Relaxed structures: F-43m SiGe(110) on Cmcm Gd3NbO7(100)

4 cells of SiGe(110) on 1 of Gd3NbO7(100), with [1-10] along [001]; the film is strained by −4.0% and −4.7% in the plane and +3.2% along its normal. The learned potential PET-MAD placed the film on the substrate, for up to three pairs of terminations. DFT then relaxed up to 6 Å on each side of the interface, with the rest of the substrate held and the rest of the film rigid, and the same atoms of each slab alone.

The strained slab of F-43m SiGe(110) alone (Ge48H8Si48), relaxed in r2SCAN+rVV10:
104
Lattice="7.5122 0 0 0 10.5427 0 0 0 38.4" pbc="T T F"
Ge 1.525 3.601 7.319
Ge 5.281 3.601 7.319
Ge 2.277 8.873 7.319
Ge 6.033 8.873 7.319
Si 3.361 4.774 8.196
Si 7.117 4.774 8.196
Si 0.441 10.049 8.192
Si 4.197 10.048 8.193
Si 2.113 2.755 9.634
Si 5.869 2.756 9.634
Si 1.691 8.027 9.632
Si 5.448 8.027 9.632
Ge 0.223 1.305 9.736
Ge 3.979 1.305 9.735
Ge 3.58 6.577 9.736
Ge 7.337 6.576 9.736
Ge 1.914 3.944 11.724
Ge 5.67 3.944 11.725
Ge 1.888 9.215 11.724
Ge 5.644 9.215 11.724
Si 0.027 0.072 11.774
Si 3.783 0.072 11.774
Si 0.019 5.343 11.775
Si 3.775 5.343 11.774
Ge 0.021 1.328 13.773
Ge 3.777 1.328 13.773
Si 1.9 2.707 13.773
Si 5.656 2.707 13.773
Ge 0.021 6.599 13.773
Ge 3.777 6.599 13.773
Si 1.9 7.979 13.773
Si 5.656 7.979 13.773
Si 0.022 0.072 15.79
Si 3.778 0.072 15.79
Ge 1.899 3.964 15.79
Ge 5.655 3.964 15.79
Si 0.022 5.343 15.79
Si 3.778 5.343 15.79
Ge 1.899 9.235 15.79
Ge 5.655 9.235 15.79
Ge 0.021 1.328 17.808
Ge 3.777 1.328 17.808
Si 1.9 2.707 17.808
Si 5.656 2.707 17.808
Ge 0.021 6.599 17.808
Ge 3.777 6.599 17.808
Si 1.9 7.979 17.808
Si 5.656 7.979 17.808
Si 0.022 0.072 19.825
Si 3.778 0.072 19.825
Ge 1.899 3.964 19.825
Ge 5.655 3.964 19.825
Si 0.022 5.343 19.825
Si 3.778 5.343 19.825
Ge 1.899 9.235 19.825
Ge 5.655 9.235 19.825
Ge 0.021 1.328 21.842
Ge 3.777 1.328 21.842
Si 1.9 2.707 21.843
Si 5.656 2.707 21.843
Ge 0.021 6.599 21.842
Ge 3.777 6.599 21.842
Si 1.9 7.979 21.843
Si 5.656 7.979 21.843
Si 0.022 0.072 23.86
Si 3.778 0.072 23.86
Ge 1.899 3.964 23.86
Ge 5.655 3.964 23.86
Si 0.022 5.343 23.86
Si 3.778 5.343 23.86
Ge 1.899 9.235 23.86
Ge 5.655 9.235 23.86
Ge 0.024 1.331 25.87
Ge 3.78 1.331 25.87
Si 1.901 2.709 25.874
Si 5.657 2.709 25.874
Ge 0.024 6.602 25.87
Ge 3.78 6.602 25.87
Si 1.901 7.98 25.874
Si 5.657 7.98 25.874
Si 0.024 0.085 27.889
Si 3.78 0.085 27.889
Ge 1.903 3.965 27.883
Ge 5.659 3.965 27.883
Si 0.024 5.356 27.889
Si 3.78 5.356 27.889
Ge 1.903 9.237 27.883
Ge 5.659 9.237 27.883
Ge 0.024 1.345 29.894
Ge 3.78 1.345 29.894
Si 1.902 2.721 29.901
Si 5.659 2.721 29.901
Ge 0.024 6.617 29.894
Ge 3.78 6.617 29.894
Si 1.902 7.992 29.901
Si 5.659 7.992 29.901
H 1.904 3.678 31.045
H 5.66 3.678 31.045
H 1.904 8.949 31.045
H 5.66 8.949 31.045
H 0.025 0.373 31.08
H 3.781 0.373 31.08
H 0.025 5.644 31.08
H 3.781 5.644 31.08

The interface (Gd30Ge48H8Nb10O70Si48), relaxed in r2SCAN+rVV10:
214
Lattice="7.5122 0 0 0 10.5427 0 0 0 57.6" pbc="T T F"
Gd 1.883 7.858 7.192
Gd 1.874 3.069 7.297
O 3.886 3.815 7.479
O 7.38 3.822 7.474
O 0.397 6.562 7.535
O 3.361 6.551 7.525
O 1.871 1.453 8.581
Nb 3.816 5.159 8.789
Nb 7.456 5.162 8.793
O 1.882 9.184 8.812
O 5.632 9.16 8.798
O 1.878 4.507 8.941
O 5.635 5.748 8.936
O 5.635 1.259 9.088
Gd 3.902 10.514 9.232
Gd 7.367 10.515 9.232
O 0.206 6.558 10.343
O 3.548 6.56 10.338
O 7.34 3.948 10.402
O 3.928 3.95 10.404
Gd 5.634 7.624 10.408
Gd 1.879 2.866 10.607
Gd 5.634 2.575 10.802
Gd 1.879 7.939 10.826
O 0.304 1.277 11.088
O 3.45 1.277 11.087
O 4.032 9.232 11.1
O 7.236 9.232 11.099
Nb 0 0 12.558
Nb 3.756 0 12.558
O 5.634 0.698 12.558
O 5.634 3.838 12.558
O 1.878 3.906 12.558
Gd 0 5.271 12.558
Gd 3.756 5.271 12.558
O 5.634 6.637 12.558
O 1.878 6.705 12.558
O 1.878 9.845 12.558
O 0.239 1.304 14.018
O 3.517 1.304 14.018
O 3.995 9.238 14.018
O 7.274 9.238 14.018
Gd 5.634 2.444 14.283
Gd 1.878 8.098 14.283
Gd 1.878 2.827 14.548
Gd 5.634 7.716 14.548
O 3.995 3.967 14.813
O 7.274 3.967 14.813
O 0.239 6.576 14.813
O 3.517 6.576 14.813
Gd 0 0 16.273
Gd 3.756 0 16.273
O 1.878 1.433 16.273
O 5.634 1.366 16.273
O 1.878 4.574 16.273
Nb 0 5.271 16.273
Nb 3.756 5.271 16.273
O 5.634 5.969 16.273
O 5.634 9.11 16.273
O 1.878 9.177 16.273
O 3.995 3.967 17.733
O 7.274 3.967 17.733
O 0.239 6.576 17.733
O 3.517 6.576 17.733
Gd 1.878 2.827 17.998
Gd 5.634 7.716 17.998
Gd 5.634 2.444 18.263
Gd 1.878 8.098 18.263
O 0.239 1.304 18.528
O 3.517 1.304 18.528
O 3.995 9.238 18.528
O 7.274 9.238 18.528
Gd 0.033 5.282 19.826
Gd 3.728 5.276 19.825
O 1.899 6.633 19.896
O 5.621 6.6 19.914
O 5.642 0.667 19.988
O 1.887 9.797 19.987
Nb 0.042 10.522 19.989
Nb 3.768 10.531 19.986
O 1.879 3.84 20.104
O 5.629 3.828 20.086
O 4.016 9.153 21.384
O 7.282 9.153 21.416
O 0.276 1.268 21.459
O 3.489 1.267 21.481
Gd 5.651 2.346 21.733
Gd 1.903 7.928 21.715
Gd 5.633 7.605 21.946
O 0.14 6.319 21.995
O 3.617 6.331 22.14
Gd 1.85 2.759 22.353
O 7.086 3.618 22.995
O 4.184 3.581 23.079
O 1.908 4.796 23.542
O 1.946 9.105 23.472
Gd 0.117 10.348 23.536
Gd 3.682 10.438 23.512
O 5.686 1.15 23.629
O 5.608 8.992 23.698
Nb 3.75 5.313 23.834
Nb 0.112 5.468 23.754
O 5.603 5.983 23.788
O 1.851 1.248 23.869
O 0.21 6.946 24.787
Gd 5.885 2.894 24.907
O 3.349 6.631 25.232
Gd 5.598 7.733 25.413
O 0.063 4.265 25.553
O 4.218 4.14 25.658
Si 0.141 9.885 26.819
Si 4.27 10.04 26.886
Si 0.448 4.94 27.025
Ge 2.454 6.204 27.007
Ge 6.055 1.057 27.146
Si 4.213 4.744 27.232
Ge 2.167 0.422 27.354
Ge 6.074 6.05 27.633
Ge 0.516 3.586 29.048
Si 2.257 2.02 29.135
Si 2.324 7.516 29.061
Ge 0.438 8.896 29.06
Ge 4.16 8.956 29.086
Si 6.13 2.191 29.171
Ge 4.145 3.397 29.161
Si 6.037 7.554 29.33
Si 0.463 4.837 31.106
Si 4.155 4.804 31.114
Ge 2.32 6.247 31.12
Si 0.435 10.075 31.145
Ge 2.291 0.91 31.225
Ge 6.101 0.953 31.184
Ge 6.055 6.184 31.233
Si 4.197 10.134 31.156
Si 2.315 2.212 33.178
Si 6.071 2.212 33.178
Ge 0.436 3.592 33.178
Ge 4.192 3.592 33.178
Si 2.315 7.484 33.178
Si 6.071 7.484 33.178
Ge 0.436 8.863 33.178
Ge 4.192 8.863 33.178
Ge 2.314 0.956 35.195
Ge 6.07 0.956 35.195
Si 0.437 4.848 35.195
Si 4.193 4.848 35.195
Ge 2.314 6.227 35.195
Ge 6.07 6.227 35.195
Si 0.437 10.119 35.195
Si 4.193 10.119 35.195
Si 2.315 2.212 37.213
Si 6.071 2.212 37.213
Ge 0.436 3.592 37.212
Ge 4.192 3.592 37.212
Si 2.315 7.484 37.213
Si 6.071 7.484 37.213
Ge 0.436 8.863 37.212
Ge 4.192 8.863 37.212
Ge 2.314 0.956 39.23
Ge 6.07 0.956 39.23
Si 0.437 4.848 39.23
Si 4.193 4.848 39.23
Ge 2.314 6.227 39.23
Ge 6.07 6.227 39.23
Si 0.437 10.119 39.23
Si 4.193 10.119 39.23
Si 2.315 2.212 41.248
Si 6.071 2.212 41.248
Ge 0.436 3.592 41.248
Ge 4.192 3.592 41.248
Si 2.315 7.484 41.248
Si 6.071 7.484 41.248
Ge 0.436 8.863 41.248
Ge 4.192 8.863 41.248
Ge 2.314 0.956 43.265
Ge 6.07 0.956 43.265
Si 0.437 4.848 43.265
Si 4.193 4.848 43.265
Ge 2.314 6.227 43.265
Ge 6.07 6.227 43.265
Si 0.437 10.119 43.265
Si 4.193 10.119 43.265
Si 2.316 2.211 45.279
Si 6.072 2.211 45.279
Ge 0.438 3.589 45.275
Ge 4.194 3.589 45.275
Si 2.316 7.482 45.279
Si 6.072 7.482 45.279
Ge 0.438 8.86 45.275
Ge 4.194 8.86 45.275
Ge 2.318 0.954 47.288
Ge 6.074 0.954 47.288
Si 0.439 4.835 47.294
Si 4.195 4.835 47.294
Ge 2.318 6.225 47.288
Ge 6.074 6.225 47.288
Si 0.439 10.106 47.294
Si 4.195 10.106 47.294
Si 2.317 2.198 49.306
Si 6.073 2.198 49.306
Ge 0.438 3.574 49.299
Ge 4.194 3.574 49.299
Si 2.317 7.47 49.306
Si 6.073 7.47 49.306
Ge 0.438 8.846 49.299
Ge 4.194 8.846 49.299
H 2.318 1.242 50.45
H 6.074 1.242 50.45
H 2.318 6.513 50.45
H 6.074 6.513 50.45
H 0.439 4.547 50.485
H 4.195 4.547 50.485
H 0.439 9.818 50.485
H 4.195 9.818 50.485

The interface (Gd30Ge48H8Nb10O70Si48), relaxed in r2SCAN+rVV10:
214
Lattice="7.5122 0 0 0 10.5427 0 0 0 57.6" pbc="T T F"
Gd 1.875 3.152 7.198
Gd 5.632 7.391 7.199
O 3.874 3.9 7.403
O 7.394 3.902 7.402
O 0.123 6.66 7.421
O 3.631 6.656 7.419
O 1.874 1.576 8.52
O 5.633 8.964 8.521
Nb 0.005 5.275 8.705
Nb 3.759 5.271 8.704
O 1.88 4.631 8.854
O 5.636 5.907 8.85
O 5.634 1.145 9.046
O 1.879 9.396 9.048
Gd 3.755 0.001 9.177
Gd 0 10.541 9.176
O 3.944 3.967 10.302
O 7.324 3.966 10.3
O 0.185 6.569 10.311
O 3.57 6.57 10.309
Gd 1.878 2.901 10.535
Gd 5.634 7.641 10.537
Gd 5.635 2.582 10.69
Gd 1.879 7.958 10.691
O 0.342 1.282 11.029
O 3.411 1.282 11.03
O 4.099 9.261 11.03
O 7.168 9.26 11.031
Nb 0 0 12.496
Nb 3.756 0 12.496
O 5.634 0.698 12.496
O 5.634 3.838 12.496
O 1.878 3.906 12.496
Gd 0 5.271 12.496
Gd 3.756 5.271 12.496
O 5.634 6.637 12.496
O 1.878 6.705 12.496
O 1.878 9.845 12.496
O 0.239 1.304 13.955
O 3.517 1.304 13.955
O 3.995 9.238 13.955
O 7.274 9.238 13.955
Gd 5.634 2.444 14.22
Gd 1.878 8.098 14.22
Gd 1.878 2.827 14.486
Gd 5.634 7.716 14.486
O 3.995 3.967 14.751
O 7.274 3.967 14.751
O 0.239 6.576 14.751
O 3.517 6.576 14.751
Gd 0 0 16.21
Gd 3.756 0 16.21
O 1.878 1.433 16.21
O 5.634 1.366 16.21
O 1.878 4.574 16.21
Nb 0 5.271 16.21
Nb 3.756 5.271 16.21
O 5.634 5.969 16.21
O 5.634 9.11 16.21
O 1.878 9.177 16.21
O 3.995 3.967 17.67
O 7.274 3.967 17.67
O 0.239 6.576 17.67
O 3.517 6.576 17.67
Gd 1.878 2.827 17.935
Gd 5.634 7.716 17.935
Gd 5.634 2.444 18.201
Gd 1.878 8.098 18.201
O 0.239 1.304 18.466
O 3.517 1.304 18.466
O 3.995 9.238 18.466
O 7.274 9.238 18.466
Gd 0 5.276 19.747
O 5.626 0.724 19.935
O 1.854 3.896 19.933
O 5.682 3.86 19.921
O 5.656 6.65 19.932
O 1.853 6.672 19.907
O 1.874 9.812 19.943
Nb 3.724 10.53 19.918
Nb 7.481 10.537 19.923
Gd 3.761 5.284 20.001
O 0.299 1.311 21.368
O 3.458 1.308 21.371
O 4.072 9.264 21.387
O 7.192 9.263 21.378
Gd 5.613 2.446 21.692
Gd 1.912 8.024 21.718
Gd 1.891 2.855 21.927
Gd 5.628 7.664 21.968
O 3.968 4.02 22.096
O 3.572 6.563 22.203
O 0.23 6.614 22.335
O 7.285 3.924 22.359
Gd 0.009 0.01 23.411
O 5.627 1.182 23.42
O 1.859 9.329 23.405
Gd 3.742 10.525 23.436
O 1.887 1.503 23.737
O 1.886 4.691 23.733
Nb 3.873 5.145 23.714
Nb 0.017 5.246 23.687
O 5.682 5.982 23.723
O 5.625 8.979 23.8
O 3.977 3.69 24.784
Gd 1.809 2.928 25.342
O 7.164 4.093 25.29
O 0.378 6.742 25.356
O 3.884 6.471 25.46
Gd 5.806 7.724 25.473
Ge 2.472 9.893 26.595
Ge 6.269 10.189 26.931
Ge 6.371 4.735 26.989
Si 4.18 5.794 26.976
Si 0.641 6.263 26.966
Si 0.695 0.909 27.085
Si 4.239 0.665 27.402
Ge 2.292 4.695 27.459
Ge 4.475 7.394 28.878
Ge 0.682 7.662 28.924
Si 2.676 8.95 28.888
Si 6.321 3.466 29.049
Si 6.243 8.947 28.999
Ge 0.653 2.031 29.162
Ge 4.344 2.223 29.151
Si 2.419 3.514 29.398
Ge 6.32 4.85 31.031
Si 4.442 6.247 31.021
Si 0.649 6.32 30.998
Ge 2.559 10.06 31.041
Si 4.403 0.938 31.14
Ge 6.239 10.063 31.096
Si 0.631 0.843 31.166
Ge 2.521 4.941 31.208
Ge 0.657 2.205 33.105
Ge 4.414 2.205 33.105
Si 2.537 3.584 33.105
Si 6.293 3.584 33.105
Ge 0.657 7.476 33.105
Ge 4.414 7.476 33.105
Si 2.537 8.856 33.105
Si 6.293 8.856 33.105
Si 0.658 0.949 35.123
Si 4.415 0.949 35.123
Ge 2.535 4.84 35.123
Ge 6.292 4.84 35.123
Si 0.658 6.22 35.123
Si 4.415 6.22 35.123
Ge 2.535 10.112 35.123
Ge 6.292 10.112 35.123
Ge 0.657 2.205 37.14
Ge 4.414 2.205 37.14
Si 2.537 3.584 37.14
Si 6.293 3.584 37.14
Ge 0.657 7.476 37.14
Ge 4.414 7.476 37.14
Si 2.537 8.856 37.14
Si 6.293 8.856 37.14
Si 0.658 0.949 39.157
Si 4.415 0.949 39.157
Ge 2.535 4.84 39.157
Ge 6.292 4.84 39.157
Si 0.658 6.22 39.157
Si 4.415 6.22 39.157
Ge 2.535 10.112 39.157
Ge 6.292 10.112 39.157
Ge 0.657 2.205 41.175
Ge 4.414 2.205 41.175
Si 2.537 3.584 41.175
Si 6.293 3.584 41.175
Ge 0.657 7.476 41.175
Ge 4.414 7.476 41.175
Si 2.537 8.856 41.175
Si 6.293 8.856 41.175
Si 0.658 0.949 43.193
Si 4.415 0.949 43.193
Ge 2.535 4.84 43.192
Ge 6.292 4.84 43.192
Si 0.658 6.22 43.193
Si 4.415 6.22 43.193
Ge 2.535 10.112 43.192
Ge 6.292 10.112 43.192
Ge 0.66 2.207 45.203
Ge 4.416 2.207 45.203
Si 2.537 3.586 45.206
Si 6.293 3.586 45.206
Ge 0.66 7.479 45.203
Ge 4.416 7.479 45.203
Si 2.537 8.857 45.206
Si 6.293 8.857 45.206
Si 0.66 0.962 47.221
Si 4.417 0.962 47.221
Ge 2.539 4.842 47.216
Ge 6.296 4.842 47.216
Si 0.66 6.233 47.221
Si 4.417 6.233 47.221
Ge 2.539 10.114 47.216
Ge 6.296 10.114 47.216
Ge 0.66 2.222 49.226
Ge 4.416 2.222 49.226
Si 2.539 3.598 49.234
Si 6.295 3.598 49.234
Ge 0.66 7.493 49.226
Ge 4.416 7.493 49.226
Si 2.539 8.869 49.234
Si 6.295 8.869 49.234
H 0.661 1.25 50.412
H 4.417 1.25 50.412
H 2.54 4.554 50.377
H 6.296 4.554 50.377
H 0.661 6.521 50.412
H 4.417 6.521 50.412
H 2.54 9.826 50.377
H 6.296 9.826 50.377
